Relaxed point defects in Zn2CdMgSe4 (I-4)

Each is one defect in a periodic cell, named by the atoms that it adds and removes. Nearby atoms may have rearranged, and its site needn't be the most stable one. Unless it was free, the lattice is the bulk crystal's, which may come from another functional.

One Se vacancy (Cd6Mg6Se23Zn12, charge +2), relaxed in r2SCAN+rVV10:
47
Lattice="2.9256 -8.7769 -5.7712 2.9256 8.7769 -5.7712 8.7769 -2.9256 5.7712" pbc="T T T"
Zn 5.869 -2.903 -8.638
Mg 8.744 0.007 -8.645
Se 4.34 -1.606 -7.259
Se 10.204 -1.567 -7.25
Se 7.33 1.6 -7.271
Se 7.327 -4.261 -7.206
Se 4.377 4.245 -7.249
Zn 2.942 -8.761 -5.76
Cd 5.786 -5.856 -5.773
Zn 8.793 -2.912 -5.815
Cd 5.854 -0.002 -5.847
Zn 2.957 2.918 -5.814
Zn 2.942 -2.92 -5.747
Se 7.416 -7.314 -4.284
Se 4.261 -4.341 -4.28
Se 10.075 -4.328 -4.276
Se 7.408 -1.515 -4.336
Se 13.271 -1.522 -4.291
Se 4.249 1.442 -4.333
Se 10.124 1.536 -4.311
Se 7.495 4.374 -4.321
Se 4.278 7.332 -4.316
Zn 9.136 -0.324 -3.257
Mg 5.549 3.261 -3.244
Zn 2.917 -5.859 -2.926
Zn 8.814 -5.887 -2.855
Mg 5.881 -2.968 -2.879
Zn 2.874 0.025 -2.882
Mg 11.694 -2.911 -2.832
Zn 8.768 5.87 -2.846
Se 10.304 -7.176 -1.462
Se 7.285 -4.558 -1.497
Se 4.47 -1.293 -1.541
Se 1.408 1.338 -1.48
Se 10.311 4.528 -1.515
Se 10.231 -1.344 -1.427
Zn 5.833 -5.873 -0.054
Cd 2.954 -2.901 -0.062
Cd 8.816 -8.769 -0.02
Cd 8.747 -3.012 0
Zn 5.515 -0.314 0.335
Cd 9.109 3.258 0.353
Se 10.376 -4.426 1.483
Se 7.226 -1.453 1.495
Se 10.416 1.375 1.495
Mg 8.823 -5.872 2.897
Mg 8.769 0.019 2.91

One Se vacancy (Cd6Mg6Se23Zn12, charge -2), loosely relaxed in r2SCAN+rVV10:
47
Lattice="2.9256 -8.7769 -5.7712 2.9256 8.7769 -5.7712 8.7769 -2.9256 5.7712" pbc="T T T"
Zn 5.814 -2.988 -8.697
Mg 8.727 -0.022 -8.618
Zn 5.823 2.935 -8.639
Se 10.19 -1.61 -7.255
Se 7.354 -4.205 -7.202
Se 4.387 -1.594 -7.229
Se 7.323 1.598 -7.212
Se 4.323 4.258 -7.219
Cd 5.855 -5.825 -5.744
Cd 5.895 -0.038 -5.685
Zn 2.939 2.852 -5.71
Cd 5.918 5.757 -5.701
Zn 8.798 -2.906 -5.647
Se 10.204 -4.554 -4.501
Se 10.255 1.521 -4.409
Se 4.252 -4.304 -4.255
Se 13.301 -1.524 -4.298
Se 4.256 7.316 -4.306
Se 7.348 -7.332 -4.196
Se 4.33 1.492 -4.203
Se 7.577 -1.351 -4.117
Se 7.409 4.207 -4.128
Mg 11.686 -3.078 -3.005
Zn 8.77 -5.787 -2.945
Mg 5.87 -2.822 -2.86
Zn 2.956 -0.046 -2.851
Mg 11.679 2.976 -2.852
Zn 9.024 0.351 -2.587
Mg 5.906 2.655 -2.456
Se 10.309 -7.16 -1.528
Se 7.274 -4.468 -1.468
Se 10.383 -1.449 -1.497
Se 1.424 1.344 -1.48
Se 4.421 -1.326 -1.384
Se 10.191 4.493 -1.445
Cd 8.553 2.136 -0.745
Zn 5.762 0.756 -0.519
Cd 8.843 -8.812 -0.097
Zn 5.855 -5.824 0.028
Zn 11.684 -5.833 0.003
Cd 8.717 -2.82 0.049
Zn 11.687 5.809 -0.048
Se 7.067 -1.257 1.341
Se 10.306 1.424 1.39
Se 10.341 -4.392 1.469
Zn 5.925 -2.885 2.814
Mg 8.762 -0.033 2.809

One Se vacancy (Cd6Mg6Se23Zn12, charge -3, atomic moments summing to 0.5 μB), loosely relaxed in r2SCAN+rVV10:
47
Lattice="2.9256 -8.7769 -5.7712 2.9256 8.7769 -5.7712 8.7769 -2.9256 5.7712" pbc="T T T"
Zn 5.804 -3.003 -8.709
Mg 8.726 -0.039 -8.604
Zn 5.829 2.933 -8.643
Se 7.373 -4.228 -7.259
Se 10.213 -1.628 -7.262
Se 4.39 -1.595 -7.229
Se 7.323 1.591 -7.207
Se 4.328 4.25 -7.218
Cd 5.899 -5.826 -5.762
Zn 8.799 -2.951 -5.667
Cd 5.883 -0.038 -5.669
Zn 2.918 2.862 -5.698
Cd 5.928 5.76 -5.716
Se 10.211 -4.512 -4.426
Se 10.26 1.508 -4.403
Se 4.27 -4.319 -4.264
Se 13.309 -1.53 -4.302
Se 4.258 7.314 -4.312
Se 7.347 -7.331 -4.157
Se 7.569 -1.406 -4.171
Se 4.337 1.516 -4.197
Se 7.427 4.211 -4.142
Mg 11.677 -3.034 -2.956
Zn 8.776 -5.773 -2.921
Mg 5.873 -2.825 -2.866
Mg 11.68 2.964 -2.853
Zn 2.978 -0.033 -2.848
Zn 8.822 0.359 -2.612
Mg 5.982 2.631 -2.462
Se 10.332 -7.168 -1.527
Se 7.275 -4.455 -1.452
Se 10.365 -1.408 -1.496
Se 1.436 1.356 -1.487
Se 4.437 -1.321 -1.381
Se 10.202 4.467 -1.433
Cd 8.383 2.149 -0.721
Zn 5.746 0.804 -0.523
Cd 8.847 -8.808 -0.096
Zn 5.877 -5.836 0.033
Zn 11.696 -5.835 0.008
Cd 8.748 -2.809 0.046
Se 7.081 -1.274 1.354
Se 10.273 1.466 1.35
Se 10.357 -4.394 1.482
Zn 5.955 -2.91 2.822
Mg 8.781 -0.023 2.785
Zn 8.768 -2.97 5.704

One Mg vacancy (Cd6Mg5Se24Zn12, charge -2), relaxed in r2SCAN+rVV10:
47
Lattice="2.9256 -8.7769 -5.7712 2.9256 8.7769 -5.7712 8.7769 -2.9256 5.7712" pbc="T T T"
Zn 5.908 -2.967 -8.586
Zn 5.864 2.926 -8.64
Se 7.457 -4.34 -7.375
Se 10.212 -1.599 -7.265
Se 4.363 -1.573 -7.23
Se 7.353 1.58 -7.23
Se 4.354 4.246 -7.224
Cd 5.94 -5.783 -5.871
Zn 8.689 -2.968 -5.845
Zn 2.928 -2.917 -5.766
Cd 11.679 -0.008 -5.775
Cd 5.774 0.084 -5.667
Zn 2.969 2.848 -5.686
Zn 8.723 2.99 -5.702
Cd 5.935 5.771 -5.69
Se 7.44 -7.36 -4.318
Se 4.28 -4.367 -4.312
Se 10.107 -4.353 -4.323
Se 7.446 -1.497 -4.31
Se 13.293 -1.503 -4.294
Se 10.114 1.49 -4.285
Se 4.268 7.341 -4.297
Se 4.343 1.615 -4.162
Se 7.366 4.237 -4.179
Zn 2.978 0.058 -2.955
Zn 8.737 5.789 -2.971
Mg 5.852 -8.776 -2.888
Zn 8.764 -5.845 -2.913
Mg 5.846 -2.899 -2.891
Mg 11.693 -2.947 -2.895
Mg 11.697 2.908 -2.857
Zn 8.71 0.038 -2.811
Se 7.164 1.412 -1.605
Se 10.273 -7.188 -1.483
Se 7.263 -4.518 -1.477
Se 4.396 -1.349 -1.468
Se 10.292 -1.335 -1.482
Se 1.43 1.337 -1.476
Se 10.263 4.511 -1.472
Zn 5.922 0.046 -0.085
Cd 8.696 2.836 -0.089
Cd 8.777 -2.916 -0.012
Zn 0.013 -0.016 -0.008
Se 10.355 -4.431 1.488
Se 7.185 -1.416 1.469
Se 10.358 1.457 1.464
Mg 8.799 0.003 2.868

One Zn vacancy (Cd6Mg6Se24Zn11, charge -2), relaxed in r2SCAN+rVV10:
47
Lattice="2.9256 -8.7769 -5.7712 2.9256 8.7769 -5.7712 8.7769 -2.9256 5.7712" pbc="T T T"
Zn 5.947 -2.905 -8.7
Mg 8.729 -0.08 -8.697
Zn 5.746 2.894 -8.7
Se 4.35 -1.615 -7.261
Se 10.215 -1.593 -7.252
Se 7.351 1.593 -7.28
Se 7.357 -4.297 -7.221
Se 4.344 4.301 -7.25
Cd 5.767 -5.935 -5.854
Zn 2.925 -2.937 -5.768
Zn 8.816 -2.947 -5.779
Cd 5.856 -0.01 -5.817
Zn 8.765 2.906 -5.786
Cd 11.763 -0.082 -5.686
Cd 5.772 5.937 -5.698
Se 7.419 -7.358 -4.293
Se 4.265 -4.368 -4.291
Se 10.14 -4.367 -4.28
Se 13.375 -1.568 -4.345
Se 7.445 -1.509 -4.304
Se 4.276 1.5 -4.325
Se 10.121 1.501 -4.304
Se 7.424 4.352 -4.333
Se 4.172 7.415 -4.334
Zn 8.793 -5.881 -2.891
Mg 5.837 -2.931 -2.888
Mg 11.771 -2.873 -2.93
Zn 8.78 0.009 -2.889
Zn 2.877 0.083 -2.853
Mg 5.858 2.926 -2.898
Mg 11.633 2.993 -2.834
Zn 8.809 5.749 -2.843
Se 10.273 -7.218 -1.468
Se 7.286 -4.519 -1.481
Se 4.419 -1.336 -1.488
Se 10.278 -1.342 -1.477
Se 7.278 1.338 -1.467
Se 1.351 1.234 -1.432
Se 10.339 4.607 -1.418
Cd 8.858 2.987 -0.079
Cd 8.775 -2.922 0.026
Zn 5.839 -0.013 0.011
Zn 11.699 0.04 -0.005
Se 10.369 -4.433 1.48
Se 7.175 -1.43 1.494
Se 10.354 1.427 1.488
Mg 8.838 -0.059 2.933

One Zn vacancy (Cd6Mg6Se24Zn11, charge -1, atomic moments summing to 0.7 μB), relaxed in r2SCAN+rVV10:
47
Lattice="2.9256 -8.7769 -5.7712 2.9256 8.7769 -5.7712 8.7769 -2.9256 5.7712" pbc="T T T"
Zn 5.872 -2.922 -8.671
Mg 8.757 -0.011 -8.677
Zn 5.792 2.906 -8.681
Se 10.209 -1.603 -7.263
Se 7.348 1.599 -7.252
Se 4.331 4.295 -7.265
Se 7.355 -4.279 -7.244
Se 4.339 -1.613 -7.239
Cd 5.777 -5.923 -5.862
Zn 8.805 -2.946 -5.777
Cd 5.853 -0.013 -5.797
Cd 11.765 -0.082 -5.733
Se 7.435 -7.343 -4.308
Se 4.268 -4.372 -4.293
Se 10.133 -4.376 -4.294
Se 13.378 -1.577 -4.303
Se 7.445 -1.512 -4.305
Se 4.267 1.497 -4.322
Se 10.127 1.486 -4.314
Se 7.418 4.369 -4.333
Se 4.185 7.399 -4.279
Zn 8.795 -5.876 -2.889
Mg 5.843 -2.935 -2.891
Mg 11.743 -2.914 -2.91
Zn 8.776 0.003 -2.895
Zn 2.871 0.08 -2.86
Mg 5.853 2.922 -2.908
Zn 8.82 5.759 -2.854
Mg 11.622 3.003 -2.849
Se 10.282 -7.221 -1.472
Se 7.293 -4.516 -1.482
Se 4.421 -1.326 -1.494
Se 10.284 -1.335 -1.486
Se 7.28 1.339 -1.479
Se 1.354 1.221 -1.405
Se 10.338 4.613 -1.398
Cd 8.848 2.975 -0.084
Zn 5.853 -5.853 -0.015
Zn 11.693 -5.869 0.016
Cd 8.785 -2.919 0.016
Cd 2.856 -2.844 0.01
Zn 5.852 -0.009 0.003
Zn 11.702 0.031 -0.006
Se 10.366 -4.431 1.484
Se 7.178 -1.434 1.49
Se 10.347 1.417 1.484
Mg 8.836 -0.076 2.934

One interstitial Se atom (Cd6Mg6Se25Zn12, charge -2), loosely relaxed in r2SCAN+rVV10:
49
Lattice="2.9256 -8.7769 -5.7712 2.9256 8.7769 -5.7712 8.7769 -2.9256 5.7712" pbc="T T T"
Zn 6.078 -2.762 -8.537
Se 4.346 -1.638 -7.29
Se 7.4 1.571 -7.276
Se 4.353 4.248 -7.271
Se 10.218 -1.592 -7.148
Se 7.489 -4.061 -6.974
Cd 5.993 -0.159 -5.859
Cd 5.933 -5.849 -5.839
Zn 2.928 -2.954 -5.764
Zn 8.692 2.97 -5.71
Zn 8.866 -2.795 -5.502
Se 4.153 1.159 -4.656
Se 7.532 -7.336 -4.316
Se 4.306 -4.37 -4.302
Se 13.324 -1.475 -4.301
Se 10.041 1.515 -4.258
Se 7.198 4.306 -4.315
Se 4.37 7.449 -4.294
Se 10.144 -4.322 -4.164
Se 7.431 -1.456 -4.14
Se 2.578 3.966 -3.773
Mg 5.046 3.163 -3.282
Mg 5.992 -8.749 -2.879
Zn 2.959 -5.836 -2.88
Mg 11.78 -2.908 -2.875
Zn 2.981 -0.086 -2.927
Mg 11.658 2.902 -2.864
Zn 8.79 -5.875 -2.829
Mg 5.833 -2.936 -2.821
Zn 8.626 5.609 -2.79
Zn 8.546 0.236 -2.709
Se 6.679 1.666 -2.04
Se 10.193 -1.377 -1.64
Se 10.339 -7.246 -1.487
Se 1.465 1.27 -1.482
Se 7.271 -4.538 -1.42
Se 4.527 -1.256 -1.433
Se 10.259 4.415 -1.358
Cd 8.202 3.105 -0.396
Cd 2.96 -2.839 -0.102
Zn 11.584 -0.079 -0.131
Cd 8.779 -8.718 0.035
Zn 0.015 0.002 0.003
Zn 6.241 0.186 0.032
Cd 8.736 -2.843 0.063
Se 8.582 0.746 0.435
Se 10.321 -4.488 1.47
Se 7.013 -1.717 1.684
Mg 8.893 -0.035 2.758

One interstitial Se atom (Cd6Mg6Se25Zn12, charge -1, atomic moments summing to 0.7 μB), loosely relaxed in r2SCAN+rVV10:
49
Lattice="2.9256 -8.7769 -5.7712 2.9256 8.7769 -5.7712 8.7769 -2.9256 5.7712" pbc="T T T"
Zn 5.857 -0.003 -11.534
Zn 5.996 -2.777 -8.546
Se 4.308 -1.615 -7.284
Se 7.384 1.577 -7.299
Se 4.338 4.239 -7.263
Se 10.191 -1.585 -7.201
Se 7.437 -4.126 -7.037
Cd 5.975 -0.132 -5.885
Cd 5.89 -5.865 -5.798
Zn 2.921 -2.946 -5.753
Zn 8.707 2.937 -5.741
Zn 8.828 -2.812 -5.593
Se 4.207 1.182 -4.549
Se 7.524 -7.338 -4.312
Se 4.287 -4.362 -4.294
Se 13.302 -1.489 -4.305
Se 10.067 1.506 -4.293
Se 7.235 4.267 -4.302
Se 4.321 7.401 -4.3
Se 10.092 -4.287 -4.187
Se 7.412 -1.479 -4.201
Se 2.456 3.925 -3.738
Mg 5.215 3.07 -3.171
Mg 5.941 -8.754 -2.915
Zn 2.933 -5.843 -2.898
Mg 11.732 -2.894 -2.885
Zn 2.96 -0.103 -2.879
Mg 11.658 2.892 -2.871
Zn 8.604 5.718 -2.89
Zn 8.773 -5.861 -2.84
Mg 5.819 -2.923 -2.827
Zn 8.635 0.146 -2.832
Se 6.857 1.534 -1.885
Se 10.197 -1.348 -1.588
Se 10.3 -7.214 -1.466
Se 1.451 1.269 -1.462
Se 10.264 4.527 -1.486
Se 7.253 -4.532 -1.433
Se 4.502 -1.282 -1.403
Cd 8.305 3.247 -0.389
Cd 2.943 -2.882 -0.076
Zn 11.674 -0.113 -0.097
Cd 8.772 -8.75 0.013
Cd 8.769 -2.898 0.027
Zn 6.203 0.161 0.065
Se 8.823 0.964 0.584
Se 10.328 -4.48 1.487
Se 7.056 -1.624 1.571
Mg 8.793 -0.057 2.864

One interstitial Mg atom (Cd6Mg7Se24Zn12, charge +2), loosely relaxed in r2SCAN+rVV10:
49
Lattice="2.9256 -8.7769 -5.7712 2.9256 8.7769 -5.7712 8.7769 -2.9256 5.7712" pbc="T T T"
Zn 5.856 0.032 -11.502
Mg 8.751 -0.015 -8.664
Zn 5.899 -2.855 -8.583
Se 7.341 -4.28 -7.258
Se 10.212 -1.579 -7.267
Se 7.345 1.577 -7.256
Se 4.375 4.261 -7.255
Se 4.322 -1.605 -7.245
Zn 8.769 -2.909 -5.822
Cd 5.841 0.003 -5.81
Cd 11.695 -0.011 -5.763
Zn 3.072 2.923 -5.762
Cd 5.861 -5.834 -5.727
Zn 2.935 -2.932 -5.735
Se 7.433 -7.352 -4.266
Se 4.258 -4.353 -4.282
Se 10.059 -4.312 -4.278
Se 7.414 -1.518 -4.345
Se 13.283 -1.488 -4.28
Se 4.288 1.481 -4.273
Se 10.128 1.531 -4.317
Se 7.474 4.365 -4.327
Se 4.242 7.33 -4.304
Zn 8.778 -0.01 -3.082
Mg 5.84 2.998 -2.951
Zn 2.945 -5.861 -2.886
Zn 8.78 -5.868 -2.883
Mg 11.739 -2.968 -2.927
Mg 5.845 -2.923 -2.904
Zn 2.933 0.014 -2.859
Mg 11.719 2.908 -2.877
Zn 8.724 5.801 -2.837
Se 7.244 -4.543 -1.523
Se 4.427 -1.347 -1.489
Se 10.257 -1.348 -1.481
Se 7.294 1.354 -1.493
Se 10.335 4.568 -1.512
Se 10.248 -7.147 -1.424
Se 1.472 1.317 -1.417
Zn 5.841 -5.871 -0.036
Cd 8.776 -3.156 0.007
Cd 2.926 -2.917 -0.003
Zn 5.713 0.011 0.004
Mg 8.777 0.006 0.007
Cd 8.773 3.155 -0.014
Se 10.408 -4.441 1.53
Se 7.255 -1.39 1.467
Se 10.308 1.408 1.457
Mg 8.788 0.01 3.126

One interstitial Cd atom (Cd7Mg6Se24Zn12, charge +2), relaxed in r2SCAN+rVV10:
49
Lattice="2.9256 -8.7769 -5.7712 2.9256 8.7769 -5.7712 8.7769 -2.9256 5.7712" pbc="T T T"
Zn 5.977 -2.927 -8.646
Se 10.209 -1.595 -7.309
Se 7.366 1.605 -7.28
Se 4.365 4.29 -7.26
Se 7.344 -4.304 -7.226
Se 4.417 -1.506 -7.162
Zn 8.687 -2.806 -5.912
Zn 3.029 2.837 -5.91
Zn 2.94 8.762 -5.766
Cd 5.834 -5.87 -5.742
Zn 2.928 -2.924 -5.647
Cd 11.561 -0.142 -5.635
Cd 5.99 0.167 -5.625
Se 7.451 -7.362 -4.312
Se 4.285 -4.355 -4.275
Se 10.089 -4.285 -4.324
Se 7.46 -1.515 -4.289
Se 13.342 -1.483 -4.298
Se 4.222 1.519 -4.282
Se 10.097 1.532 -4.301
Se 7.436 4.333 -4.308
Se 4.271 7.346 -4.303
Cd 11.704 -5.846 -3.021
Mg 5.85 -8.764 -2.91
Zn 8.649 -5.856 -2.871
Zn 2.933 -5.819 -2.872
Mg 5.853 -2.92 -2.875
Mg 11.716 -2.758 -2.856
Zn 2.943 -0.034 -2.874
Zn 8.772 0.035 -2.917
Mg 5.839 2.945 -2.914
Se 7.269 -4.496 -1.46
Se 4.434 -1.343 -1.481
Se 10.214 -1.3 -1.467
Se 7.215 1.302 -1.53
Se 10.306 4.552 -1.512
Se 10.224 -7.265 -1.395
Se 1.47 1.285 -1.443
Cd 8.764 2.917 -0.27
Zn 5.837 -5.84 -0.022
Cd 2.951 -2.923 0.001
Cd 8.768 -2.93 0.016
Zn 5.838 -0.018 -0.006
Se 10.385 1.367 1.448
Se 10.357 -4.407 1.487
Se 7.162 -1.44 1.458
Zn 5.848 -2.955 2.837
Mg 8.783 -5.85 2.874
Mg 8.777 -0.182 2.917

One interstitial Cd atom (Cd7Mg6Se24Zn12, charge +1, atomic moments summing to 0.6 μB), relaxed in r2SCAN+rVV10:
49
Lattice="2.9256 -8.7769 -5.7712 2.9256 8.7769 -5.7712 8.7769 -2.9256 5.7712" pbc="T T T"
Zn 5.906 -2.937 -8.68
Se 7.321 -4.276 -7.26
Se 10.193 -1.585 -7.321
Se 7.373 1.608 -7.28
Se 4.384 4.271 -7.293
Se 4.438 -1.494 -7.122
Zn 8.65 -2.785 -5.909
Zn 3.059 2.823 -5.898
Cd 5.852 -5.864 -5.765
Zn 2.93 8.751 -5.779
Zn 2.927 -2.923 -5.672
Cd 11.561 -0.14 -5.633
Cd 5.985 0.154 -5.625
Se 9.984 -4.195 -4.374
Se 7.454 -7.347 -4.303
Se 4.295 -4.354 -4.287
Se 7.45 -1.489 -4.264
Se 13.33 -1.519 -4.294
Se 4.253 1.509 -4.266
Se 10.082 1.525 -4.282
Se 7.435 4.338 -4.31
Se 4.26 7.341 -4.307
Cd 11.693 -5.854 -3.047
Mg 5.844 -8.761 -2.921
Zn 2.944 -5.841 -2.906
Zn 8.702 -5.828 -2.888
Mg 5.856 -2.916 -2.873
Mg 11.706 -2.837 -2.881
Zn 2.946 -0.023 -2.875
Zn 8.773 0.03 -2.883
Mg 5.846 2.947 -2.895
Se 7.28 -4.497 -1.456
Se 4.432 -1.341 -1.466
Se 10.258 -1.327 -1.488
Se 1.454 1.295 -1.452
Se 7.238 1.326 -1.495
Se 10.283 4.527 -1.502
Se 10.19 -7.284 -1.35
Cd 8.759 2.927 -0.137
Zn 5.845 -5.843 -0.02
Cd 2.933 -2.931 -0.004
Cd 8.786 -2.914 0.008
Zn 5.848 -0.003 0.005
Se 10.477 1.281 1.398
Se 10.357 -4.41 1.492
Se 7.176 -1.434 1.467
Zn 5.848 -2.947 2.845
Mg 8.777 -5.857 2.877
Mg 8.788 -0.122 2.903

Se in place of one Mg atom (Cd6Mg5Se25Zn12, charge +2), relaxed in r2SCAN+rVV10:
48
Lattice="2.9256 -8.7769 -5.7712 2.9256 8.7769 -5.7712 8.7769 -2.9256 5.7712" pbc="T T T"
Zn 5.78 -2.877 -8.755
Se 7.341 1.601 -7.261
Se 4.369 4.26 -7.279
Se 7.31 -4.234 -7.248
Se 4.368 -1.605 -7.229
Se 10.194 -1.576 -7.242
Zn 14.615 -2.913 -5.766
Cd 5.93 -0.042 -5.82
Zn 8.815 2.844 -5.804
Cd 5.794 -5.913 -5.739
Zn 8.863 -2.911 -5.733
Se 7.436 -7.331 -4.282
Se 4.268 -4.35 -4.304
Se 10.115 -4.368 -4.273
Se 7.441 -1.539 -4.295
Se 13.286 -1.509 -4.293
Se 4.259 1.485 -4.311
Se 10.131 1.504 -4.282
Se 7.46 4.381 -4.314
Se 4.26 7.368 -4.295
Zn 8.851 -0.067 -2.967
Mg 5.85 -8.767 -2.882
Zn 2.927 -5.858 -2.925
Zn 8.772 -5.851 -2.855
Mg 5.853 -2.961 -2.88
Mg 11.717 -2.931 -2.875
Se 5.852 2.928 -2.878
Zn 2.89 -0.05 -2.802
Se 10.27 -7.185 -1.475
Se 7.266 -4.522 -1.451
Se 4.44 -1.356 -1.475
Se 10.281 -1.342 -1.452
Se 1.402 1.334 -1.495
Se 7.315 1.274 -1.459
Se 10.3 4.51 -1.49
Zn 11.677 0.086 -0.058
Cd 8.796 -8.776 0.005
Zn 11.705 -5.874 -0.007
Cd 2.852 -2.889 -0.041
Cd 8.773 -2.94 0.002
Cd 8.809 2.985 0.02
Zn 5.764 -0.023 0.051
Se 10.414 -4.397 1.45
Se 7.158 -1.443 1.453
Se 10.339 1.405 1.466
Mg 8.817 -5.827 2.859
Mg 8.733 -0.007 2.884
Zn 5.889 -2.874 2.972

Se in place of one Mg atom (Cd6Mg5Se25Zn12, charge -2), loosely relaxed in r2SCAN+rVV10:
48
Lattice="2.9256 -8.7769 -5.7712 2.9256 8.7769 -5.7712 8.7769 -2.9256 5.7712" pbc="T T T"
Zn 5.872 -2.992 -8.671
Mg 8.668 -0.035 -8.59
Se 7.34 -4.339 -7.328
Se 10.156 -1.639 -7.269
Se 4.319 4.309 -7.269
Se 4.434 -1.605 -7.221
Se 7.28 1.626 -7.247
Zn 8.664 -3 -5.852
Cd 5.827 -5.775 -5.785
Cd 5.702 0.168 -5.683
Se 10.18 1.525 -4.474
Se 7.396 -1.488 -4.433
Se 13.308 -1.474 -4.365
Se 4.229 -4.274 -4.28
Se 10.061 -4.278 -4.254
Se 4.245 7.341 -4.341
Se 7.281 -7.3 -4.152
Se 4.248 1.675 -4.212
Se 7.329 4.269 -4.24
Zn 9.072 -0.224 -3.222
Mg 11.855 -3.045 -2.966
Zn 2.911 0.108 -2.993
Zn 8.702 5.802 -3.002
Zn 2.887 -5.801 -2.9
Zn 8.721 -5.786 -2.873
Mg 5.844 -2.808 -2.89
Se 10.492 -1.505 -1.553
Se 10.298 -7.127 -1.535
Se 7.236 -4.419 -1.477
Se 4.372 -1.241 -1.513
Se 1.385 1.388 -1.507
Se 6.33 2.224 -1.513
Se 10.235 4.519 -1.524
Se 8.092 0.504 -1.217
Cd 8.81 -8.804 -0.162
Zn 5.688 0.278 -0.085
Cd 8.583 3.001 -0.126
Zn 11.67 -5.776 -0.003
Zn 5.752 -5.727 -0.008
Cd 3.013 -2.949 0.007
Cd 8.708 -2.754 -0.023
Zn 11.689 -0.013 0.011
Se 10.289 -4.354 1.433
Se 10.319 1.522 1.408
Se 7.048 -1.351 1.493
Mg 8.743 -5.846 2.845
Mg 8.765 0.039 2.79
Zn 8.778 -2.933 5.708

Se in place of one Mg atom (Cd6Mg5Se25Zn12, charge +1, atomic moments summing to 0.7 μB), relaxed in r2SCAN+rVV10:
48
Lattice="2.9256 -8.7769 -5.7712 2.9256 8.7769 -5.7712 8.7769 -2.9256 5.7712" pbc="T T T"
Zn 5.759 -2.86 -8.739
Se 10.2 -1.581 -7.256
Se 7.322 1.568 -7.256
Se 4.333 4.218 -7.257
Se 7.245 -4.153 -7.232
Se 4.338 -1.586 -7.234
Cd 5.808 -5.898 -5.788
Zn 8.792 -2.895 -5.766
Zn 8.8 2.822 -5.819
Zn 2.939 2.893 -5.752
Cd 5.741 5.873 -5.822
Cd 5.832 0.009 -5.75
Se 7.515 4.438 -4.352
Se 7.432 -7.341 -4.312
Se 4.259 -4.364 -4.315
Se 10.093 -4.361 -4.32
Se 7.418 -1.523 -4.303
Se 13.281 -1.505 -4.297
Se 4.252 1.478 -4.261
Se 10.122 1.488 -4.291
Se 4.246 7.379 -4.299
Zn 8.857 -0.106 -2.963
Mg 5.851 -8.768 -2.89
Zn 2.927 -5.857 -2.909
Zn 8.768 -5.85 -2.894
Mg 5.84 -2.954 -2.886
Mg 11.698 -2.946 -2.902
Zn 2.911 -0.023 -2.879
Mg 11.708 2.917 -2.879
Se 6.185 3.214 -2.61
Se 10.264 -7.186 -1.498
Se 7.257 -4.538 -1.468
Se 4.41 -1.369 -1.475
Se 10.291 -1.377 -1.459
Se 1.4 1.321 -1.507
Se 10.274 4.504 -1.477
Se 7.384 1.186 -1.446
Zn 11.682 -11.682 -0.011
Cd 8.793 -8.775 -0.009
Zn 11.689 -5.871 -0.014
Cd 8.784 -2.967 -0.001
Zn 5.784 -0.042 0.022
Cd 8.783 2.931 0.009
Se 7.202 -1.423 1.448
Se 10.373 -4.451 1.475
Se 10.365 1.414 1.455
Zn 5.919 -2.853 2.938
Mg 8.771 0.013 2.874

Se in place of one Mg atom (Cd6Mg5Se25Zn12, charge -1, atomic moments summing to 0.6 μB), loosely relaxed in r2SCAN+rVV10:
48
Lattice="2.9256 -8.7769 -5.7712 2.9256 8.7769 -5.7712 8.7769 -2.9256 5.7712" pbc="T T T"
Zn 5.829 -2.871 -8.682
Zn 5.819 2.94 -8.663
Mg 8.72 -0.03 -8.616
Se 10.188 -1.632 -7.279
Se 7.334 1.623 -7.262
Se 4.343 4.295 -7.261
Se 7.212 -4.212 -7.239
Se 4.378 -1.537 -7.229
Zn 8.729 -2.967 -5.84
Zn 2.98 2.928 -5.762
Cd 5.781 -5.803 -5.746
Cd 5.83 0.11 -5.716
Cd 5.934 5.792 -5.727
Se 10.116 -4.378 -4.366
Se 7.461 -1.49 -4.352
Se 10.181 1.532 -4.432
Se 4.201 -4.283 -4.272
Se 13.292 -1.489 -4.341
Se 7.382 4.256 -4.259
Se 4.262 7.355 -4.344
Se 7.341 -7.318 -4.218
Se 4.279 1.566 -4.227
Zn 9.021 -0.108 -3.101
Mg 11.744 -2.982 -2.956
Zn 2.901 0.036 -2.96
Zn 8.77 -5.824 -2.909
Mg 5.851 -2.864 -2.907
Se 5.875 2.332 -1.819
Se 10.303 -7.148 -1.527
Se 7.289 -4.453 -1.523
Se 10.397 -1.403 -1.507
Se 4.364 -1.319 -1.523
Se 1.41 1.36 -1.501
Se 10.281 4.535 -1.534
Se 7.788 0.864 -1.25
Cd 8.805 -8.797 -0.12
Zn 5.656 0.168 -0.101
Zn 11.678 -5.785 -0.018
Zn 5.813 -5.727 -0.03
Cd 8.701 -2.8 -0.014
Cd 8.87 2.95 -0.024
Se 10.3 -4.369 1.42
Se 7.072 -1.374 1.471
Se 10.394 1.421 1.492
Mg 8.777 -5.847 2.849
Zn 5.794 -2.984 2.766
Mg 8.747 -0.012 2.832
Zn 8.783 -2.919 5.726
